Relaxed point defects in Y3PdAu (R3)

Each is one defect in a periodic cell, named by the atoms that it adds and removes. Nearby atoms may have rearranged, and its site needn't be the most stable one. Unless it was free, the lattice is the bulk crystal's, which may come from another functional.

One interstitial H atom (Au3HPd3Y9, net moment 0.6 μB), relaxed in r2SCAN with the lattice free:
16
Lattice="4.4674 2.5792 -10.9275 -4.4676 2.5792 -10.9275 0.0001 0.0001 16.3912" pbc="T T T"
Y 1.188 3.341 -12.124
Pd 1.905 2.996 -9.297
Au -1.614 3.169 -7.065
Y 0.996 1.943 -6.66
Y -2.37 2.713 -4.199
Pd 0.936 2.736 -3.833
Au -0.912 2.409 -1.601
Y 2.303 2.475 -1.196
Y 0.007 0.007 0.083
Y -0.928 3.292 1.265
Pd 1.646 2.027 1.63
Y 0.007 0.007 3.521
Au -1.921 2.181 3.862
H 0.007 0.007 5.848
Y -1.149 1.754 6.728
Y 0.007 0.007 13.019
